Relaxed surfaces of InSc2Nb2V (P4/mmm)

Miller indices refer to the conventional cell with roughly a = 3.3 Å, c = 10.6 Å. A slab's termination, or an adsorbate's site, needn't be the most stable one. Unless it was free, the lattice is the bulk crystal's, which may come from another functional.

A (001) slab (1 In, 2 Nb, 2 Sc and 1 V atoms), relaxed in PBEsol with the first 2 atoms held:
6
Lattice="3.2318 0 0 0 3.2318 0 0 0 23.677" pbc="T T F"
Nb 0 0 11.433
V 1.616 1.616 12.875
In 0 0 7.559
Sc 1.616 1.616 9.522
Nb 0 0 14.344
Sc 1.616 1.616 16.156

A (110) slab (5 In, 10 Nb, 10 Sc and 5 V atoms), relaxed in PBEsol:
30
Lattice="4.5704 0 0 0 10.8508 0 0 0 24.0409" pbc="T T F"
In 2.285 0 7.311
Sc 0 2.068 7.356
Sc 0 8.782 7.356
Nb 2.285 4.039 7.759
V 0 5.425 7.757
Nb 2.285 6.812 7.759
In 0 0 9.618
Sc 2.285 1.989 9.714
Sc 2.285 8.862 9.714
Nb 0 3.88 9.764
V 2.285 5.425 9.821
Nb 0 6.971 9.764
In 2.285 0 12.02
Sc 0 2.015 12.02
Nb 2.285 3.948 12.02
V 0 5.425 12.02
Nb 2.285 6.902 12.02
Sc 0 8.836 12.02
V 2.285 5.425 14.22
Sc 2.285 1.989 14.327
Nb 0 3.88 14.277
Nb 0 6.971 14.277
Sc 2.285 8.862 14.327
In 0 0 14.423
Nb 2.285 4.039 16.282
V 0 5.425 16.284
Nb 2.285 6.812 16.282
In 2.285 0 16.729
Sc 0 2.068 16.685
Sc 0 8.782 16.685
